Relaxed structures from a DFT study of Al(CH3)I2 adsorbed on Al-terminated θ-CuAl2(001)

They can include metastable forms and reference structures, such as a clean host or a free molecule. Learned potentials proposed many of the starting structures, and made any amorphous part.

A slab (Al65CCu24H3I2), relaxed in rev-vdW-DF2 with the first 48 atoms held:
95
Lattice="12.0884 0 0 0 12.0884 0 0 0 25" pbc="T T F"
Al 3.979 0.957 6
Al 10.023 0.957 6
Al 0.957 2.065 6
Al 7.001 2.065 6
Al 5.088 3.979 6
Al 11.132 3.979 6
Al 2.065 5.088 6
Al 8.11 5.088 6
Al 3.979 7.001 6
Al 10.023 7.001 6
Al 0.957 8.11 6
Al 7.001 8.11 6
Al 5.088 10.023 6
Al 11.132 10.023 6
Al 2.065 11.132 6
Al 8.11 11.132 6
Cu 0 0 7.218
Cu 6.044 0 7.218
Cu 3.022 3.022 7.218
Cu 9.066 3.022 7.218
Cu 0 6.044 7.218
Cu 6.044 6.044 7.218
Cu 3.022 9.066 7.218
Cu 9.066 9.066 7.218
Al 2.065 0.957 8.435
Al 8.11 0.957 8.435
Al 5.088 2.065 8.435
Al 11.132 2.065 8.435
Al 0.957 3.979 8.435
Al 7.001 3.979 8.435
Al 3.979 5.088 8.435
Al 10.023 5.088 8.435
Al 2.065 7.001 8.435
Al 8.11 7.001 8.435
Al 5.088 8.11 8.435
Al 11.132 8.11 8.435
Al 0.957 10.023 8.435
Al 7.001 10.023 8.435
Al 3.979 11.132 8.435
Al 10.023 11.132 8.435
Cu 0 0 9.653
Cu 6.044 0 9.653
Cu 3.022 3.022 9.653
Cu 9.066 3.022 9.653
Cu 0 6.044 9.653
Cu 6.044 6.044 9.653
Cu 3.022 9.066 9.653
Cu 9.066 9.066 9.653
Al 3.953 0.949 10.796
Al 10.027 0.962 10.836
Al 0.979 2.086 10.849
Al 6.98 2.078 10.794
Al 5.077 3.974 10.845
Al 11.172 3.973 10.783
Al 8.128 5.092 10.813
Al 3.951 6.964 10.78
Al 10.021 6.989 10.823
Al 0.956 8.129 10.818
Al 6.984 8.108 10.821
Al 5.085 10.006 10.831
Al 11.146 10.029 10.815
Al 8.122 11.145 10.816
Al 2.069 11.153 10.789
Al 2.053 5.067 10.858
Cu 0.006 0.056 12.143
Cu 9.086 3.017 12.119
Cu 6.041 6.007 12.133
Cu 0.015 6.08 12.109
Cu 3.015 9.072 12.123
Cu 9.063 9.059 12.13
Cu 6.027 12.058 12.121
Cu 3.018 3.03 12.151
Al 11.281 2.271 13.027
Al 2.185 6.921 13.048
Al 3.832 11.256 13.033
Al 8.11 0.933 13.102
Al 5.102 2.044 13.102
Al 6.979 3.891 13.073
Al 10.068 5.083 13.122
Al 8.172 6.921 13.086
Al 5.072 8.07 13.118
Al 11.194 8.192 13.089
Al 6.931 9.936 13.083
Al 0.954 10.068 13.122
Al 9.983 11.174 13.101
Al 1.996 1.056 13.343
Al 4.053 5.025 13.317
Al 1.103 4.216 13.379
Al 1.704 4.154 15.879
I 1.713 1.41 16.107
I 4.398 4.65 16.074
H 11.895 4.601 17.548
C 0.871 4.879 17.504
H 0.936 5.979 17.507
H 1.357 4.506 18.418

A slab (Al65CCu24H3I2), relaxed in rev-vdW-DF2 with the first 48 atoms held:
95
Lattice="12.0884 0 0 0 12.0884 0 0 0 25" pbc="T T F"
Al 3.979 0.957 6
Al 10.023 0.957 6
Al 0.957 2.065 6
Al 7.001 2.065 6
Al 5.088 3.979 6
Al 11.132 3.979 6
Al 2.065 5.088 6
Al 8.11 5.088 6
Al 3.979 7.001 6
Al 10.023 7.001 6
Al 0.957 8.11 6
Al 7.001 8.11 6
Al 5.088 10.023 6
Al 11.132 10.023 6
Al 2.065 11.132 6
Al 8.11 11.132 6
Cu 0 0 7.218
Cu 6.044 0 7.218
Cu 3.022 3.022 7.218
Cu 9.066 3.022 7.218
Cu 0 6.044 7.218
Cu 6.044 6.044 7.218
Cu 3.022 9.066 7.218
Cu 9.066 9.066 7.218
Al 2.065 0.957 8.435
Al 8.11 0.957 8.435
Al 5.088 2.065 8.435
Al 11.132 2.065 8.435
Al 0.957 3.979 8.435
Al 7.001 3.979 8.435
Al 3.979 5.088 8.435
Al 10.023 5.088 8.435
Al 2.065 7.001 8.435
Al 8.11 7.001 8.435
Al 5.088 8.11 8.435
Al 11.132 8.11 8.435
Al 0.957 10.023 8.435
Al 7.001 10.023 8.435
Al 3.979 11.132 8.435
Al 10.023 11.132 8.435
Cu 0 0 9.653
Cu 6.044 0 9.653
Cu 3.022 3.022 9.653
Cu 9.066 3.022 9.653
Cu 0 6.044 9.653
Cu 6.044 6.044 9.653
Cu 3.022 9.066 9.653
Cu 9.066 9.066 9.653
Al 3.938 0.916 10.786
Al 10.02 0.942 10.813
Al 0.964 2.059 10.848
Al 6.974 2.06 10.818
Al 5.082 3.951 10.818
Al 11.147 3.967 10.793
Al 2.07 5.105 10.807
Al 8.12 5.098 10.825
Al 3.964 6.998 10.813
Al 10.025 7.003 10.842
Al 0.964 8.145 10.794
Al 6.989 8.125 10.793
Al 5.082 10.03 10.848
Al 11.167 10.03 10.794
Al 8.127 11.136 10.807
Al 2.053 11.12 10.882
Cu 0.033 0.023 12.13
Cu 2.989 3.014 12.127
Cu 9.036 3.014 12.125
Cu 6.036 6.013 12.126
Cu 12.082 6.092 12.125
Cu 3.045 9.099 12.131
Cu 9.114 9.06 12.125
Cu 6.036 12.055 12.126
Al 11.34 8.318 13.028
Al 8.154 0.883 13.085
Al 5.01 1.987 13.145
Al 11.139 2.119 13.091
Al 6.882 3.86 13.071
Al 0.892 3.991 13.081
Al 3.905 5.132 13.085
Al 9.993 5.108 13.102
Al 2.08 7.033 13.117
Al 8.129 6.971 13.102
Al 5.141 8.117 13.091
Al 7.013 9.958 13.081
Al 10.055 11.147 13.117
Al 2.084 0.973 13.275
Al 3.994 11.15 13.275
Al 1.162 10.229 13.431
Al 1.757 10.825 15.893
I 1.51 1.451 16.025
I 4.472 10.581 16.025
H 1.199 8.99 17.598
C 1.01 10.074 17.55
H 12.009 10.229 17.586
H 1.452 10.538 18.445

A slab (Al65CCu24H3I2), relaxed in rev-vdW-DF2 with the first 48 atoms held:
95
Lattice="12.0884 0 0 0 12.0884 0 0 0 25" pbc="T T F"
Al 3.979 0.957 6
Al 10.023 0.957 6
Al 0.957 2.065 6
Al 7.001 2.065 6
Al 5.088 3.979 6
Al 11.132 3.979 6
Al 2.065 5.088 6
Al 8.11 5.088 6
Al 3.979 7.001 6
Al 10.023 7.001 6
Al 0.957 8.11 6
Al 7.001 8.11 6
Al 5.088 10.023 6
Al 11.132 10.023 6
Al 2.065 11.132 6
Al 8.11 11.132 6
Cu 0 0 7.218
Cu 6.044 0 7.218
Cu 3.022 3.022 7.218
Cu 9.066 3.022 7.218
Cu 0 6.044 7.218
Cu 6.044 6.044 7.218
Cu 3.022 9.066 7.218
Cu 9.066 9.066 7.218
Al 2.065 0.957 8.435
Al 8.11 0.957 8.435
Al 5.088 2.065 8.435
Al 11.132 2.065 8.435
Al 0.957 3.979 8.435
Al 7.001 3.979 8.435
Al 3.979 5.088 8.435
Al 10.023 5.088 8.435
Al 2.065 7.001 8.435
Al 8.11 7.001 8.435
Al 5.088 8.11 8.435
Al 11.132 8.11 8.435
Al 0.957 10.023 8.435
Al 7.001 10.023 8.435
Al 3.979 11.132 8.435
Al 10.023 11.132 8.435
Cu 0 0 9.653
Cu 6.044 0 9.653
Cu 3.022 3.022 9.653
Cu 9.066 3.022 9.653
Cu 0 6.044 9.653
Cu 6.044 6.044 9.653
Cu 3.022 9.066 9.653
Cu 9.066 9.066 9.653
Al 3.956 0.946 10.805
Al 10.019 0.953 10.818
Al 0.965 2.09 10.832
Al 6.997 2.073 10.815
Al 5.105 3.964 10.808
Al 11.156 3.987 10.832
Al 2.051 5.073 10.843
Al 8.131 5.091 10.796
Al 3.955 6.977 10.797
Al 10.013 6.978 10.805
Al 0.942 8.127 10.808
Al 6.994 8.11 10.834
Al 5.088 10.016 10.835
Al 11.139 10.019 10.815
Al 8.117 11.139 10.812
Al 2.069 11.153 10.796
Cu 0.004 0.023 12.13
Cu 3.026 3 12.124
Cu 9.089 3.026 12.13
Cu 6.053 6.036 12.125
Cu 12.066 6.049 12.124
Cu 9.06 9.045 12.13
Cu 3.013 9.075 12.125
Cu 6.022 12.083 12.13
Al 11.267 2.202 13.004
Al 8.246 6.844 13.043
Al 3.821 11.27 13.043
Al 8.13 0.921 13.1
Al 5.128 2.102 13.1
Al 7.008 3.955 13.111
Al 3.963 5.109 13.091
Al 2.087 6.986 13.091
Al 5.1 8.122 13.107
Al 11.169 8.15 13.1
Al 0.933 10.031 13.112
Al 6.955 9.977 13.098
Al 9.988 11.153 13.1
Al 1.966 1.058 13.347
Al 1.135 4.157 13.295
Al 10.123 4.989 13.346
Al 1.091 4.12 15.845
I 1.518 1.419 16.113
I 10.477 4.545 16.111
H 3.044 4.813 17.355
C 1.956 4.987 17.38
H 1.784 6.075 17.352
H 1.572 4.605 18.337

A slab (Al65CCu24H3I2), relaxed in rev-vdW-DF2 with the first 48 atoms held:
95
Lattice="12.0884 0 0 0 12.0884 0 0 0 25" pbc="T T F"
Al 3.979 0.957 6
Al 10.023 0.957 6
Al 0.957 2.065 6
Al 7.001 2.065 6
Al 5.088 3.979 6
Al 11.132 3.979 6
Al 2.065 5.088 6
Al 8.11 5.088 6
Al 3.979 7.001 6
Al 10.023 7.001 6
Al 0.957 8.11 6
Al 7.001 8.11 6
Al 5.088 10.023 6
Al 11.132 10.023 6
Al 2.065 11.132 6
Al 8.11 11.132 6
Cu 0 0 7.218
Cu 6.044 0 7.218
Cu 3.022 3.022 7.218
Cu 9.066 3.022 7.218
Cu 0 6.044 7.218
Cu 6.044 6.044 7.218
Cu 3.022 9.066 7.218
Cu 9.066 9.066 7.218
Al 2.065 0.957 8.435
Al 8.11 0.957 8.435
Al 5.088 2.065 8.435
Al 11.132 2.065 8.435
Al 0.957 3.979 8.435
Al 7.001 3.979 8.435
Al 3.979 5.088 8.435
Al 10.023 5.088 8.435
Al 2.065 7.001 8.435
Al 8.11 7.001 8.435
Al 5.088 8.11 8.435
Al 11.132 8.11 8.435
Al 0.957 10.023 8.435
Al 7.001 10.023 8.435
Al 3.979 11.132 8.435
Al 10.023 11.132 8.435
Cu 0 0 9.653
Cu 6.044 0 9.653
Cu 3.022 3.022 9.653
Cu 9.066 3.022 9.653
Cu 0 6.044 9.653
Cu 6.044 6.044 9.653
Cu 3.022 9.066 9.653
Cu 9.066 9.066 9.653
Al 3.946 0.938 10.812
Al 10.014 0.954 10.815
Al 6.973 2.082 10.802
Al 5.084 3.969 10.816
Al 11.157 3.957 10.85
Al 2.05 5.078 10.826
Al 8.113 5.1 10.815
Al 3.95 6.973 10.813
Al 10.007 6.992 10.823
Al 0.94 8.13 10.809
Al 6.983 8.127 10.809
Al 5.086 10.021 10.823
Al 11.143 10.03 10.827
Al 2.065 11.141 10.806
Al 8.121 11.148 10.805
Al 0.955 2.073 10.875
Cu 3.003 2.994 12.113
Cu 9.054 3.025 12.108
Cu 6.018 6.039 12.122
Cu 12.058 6.065 12.107
Cu 3.019 9.043 12.118
Cu 9.071 9.065 12.126
Cu 6.02 12.087 12.12
Cu 0.001 0.041 12.171
Al 8.096 0.933 13.085
Al 5.102 2.099 13.103
Al 6.963 3.949 13.105
Al 0.93 4.001 13.117
Al 3.923 5.085 13.111
Al 9.957 5.138 13.1
Al 2.068 6.955 13.101
Al 8.102 6.983 13.107
Al 5.131 8.151 13.087
Al 11.201 8.19 13.091
Al 0.979 10.047 13.14
Al 6.984 10.008 13.105
Al 3.882 11.177 13.056
Al 9.964 11.166 13.094
Al 11.005 2.016 13.237
Al 2.071 0.978 13.282
Al 0.537 3.589 15.658
I 10.356 2.147 16.005
I 2.257 1.558 16.068
H 11.933 5.709 16.917
H 1.604 5.46 17.048
C 0.629 4.95 17.07
H 0.488 4.507 18.068

A slab (Al65CCu24H3I2), relaxed in rev-vdW-DF2 with the first 48 atoms held:
95
Lattice="12.0884 0 0 0 12.0884 0 0 0 25" pbc="T T F"
Al 3.979 0.957 6
Al 10.023 0.957 6
Al 0.957 2.065 6
Al 7.001 2.065 6
Al 5.088 3.979 6
Al 11.132 3.979 6
Al 2.065 5.088 6
Al 8.11 5.088 6
Al 3.979 7.001 6
Al 10.023 7.001 6
Al 0.957 8.11 6
Al 7.001 8.11 6
Al 5.088 10.023 6
Al 11.132 10.023 6
Al 2.065 11.132 6
Al 8.11 11.132 6
Cu 0 0 7.218
Cu 6.044 0 7.218
Cu 3.022 3.022 7.218
Cu 9.066 3.022 7.218
Cu 0 6.044 7.218
Cu 6.044 6.044 7.218
Cu 3.022 9.066 7.218
Cu 9.066 9.066 7.218
Al 2.065 0.957 8.435
Al 8.11 0.957 8.435
Al 5.088 2.065 8.435
Al 11.132 2.065 8.435
Al 0.957 3.979 8.435
Al 7.001 3.979 8.435
Al 3.979 5.088 8.435
Al 10.023 5.088 8.435
Al 2.065 7.001 8.435
Al 8.11 7.001 8.435
Al 5.088 8.11 8.435
Al 11.132 8.11 8.435
Al 0.957 10.023 8.435
Al 7.001 10.023 8.435
Al 3.979 11.132 8.435
Al 10.023 11.132 8.435
Cu 0 0 9.653
Cu 6.044 0 9.653
Cu 3.022 3.022 9.653
Cu 9.066 3.022 9.653
Cu 0 6.044 9.653
Cu 6.044 6.044 9.653
Cu 3.022 9.066 9.653
Cu 9.066 9.066 9.653
Al 3.946 0.92 10.779
Al 6.984 2.078 10.803
Al 5.105 3.975 10.807
Al 11.17 3.96 10.764
Al 2.089 5.119 10.779
Al 8.121 5.101 10.813
Al 3.979 7.006 10.822
Al 10.018 6.989 10.808
Al 0.938 8.147 10.787
Al 6.985 8.124 10.814
Al 5.092 10.023 10.809
Al 11.151 10.036 10.817
Al 8.143 11.159 10.782
Al 10.058 0.956 10.861
Al 0.983 2.043 10.893
Al 2.036 11.133 10.892
Cu 6.057 0.002 12.091
Cu 9.034 3.026 12.113
Cu 3.039 3.057 12.089
Cu 0.005 6.07 12.094
Cu 6.046 6.056 12.133
Cu 9.059 9.039 12.105
Cu 3.03 9.085 12.126
Cu 0.061 0.043 12.401
Al 11.176 2.324 13.043
Al 11.187 8.182 13.034
Al 8.135 0.917 13.07
Al 5.095 2.064 13.089
Al 6.934 3.935 13.09
Al 1.03 4.076 13.132
Al 3.944 5.143 13.091
Al 10.041 5.083 13.1
Al 8.174 6.928 13.085
Al 2.082 6.998 13.082
Al 5.144 8.176 13.098
Al 7.003 10.03 13.097
Al 9.932 11.101 13.09
Al 3.971 11.189 13.081
Al 2.265 1.067 13.273
Al 1.022 9.94 13.287
Al 12.052 0.255 14.918
I 1.89 2.037 15.927
H 9.96 1.332 16.029
I 1.356 10.192 16.023
C 10.604 0.466 16.252
H 9.967 11.658 16.302
H 11.07 0.619 17.238
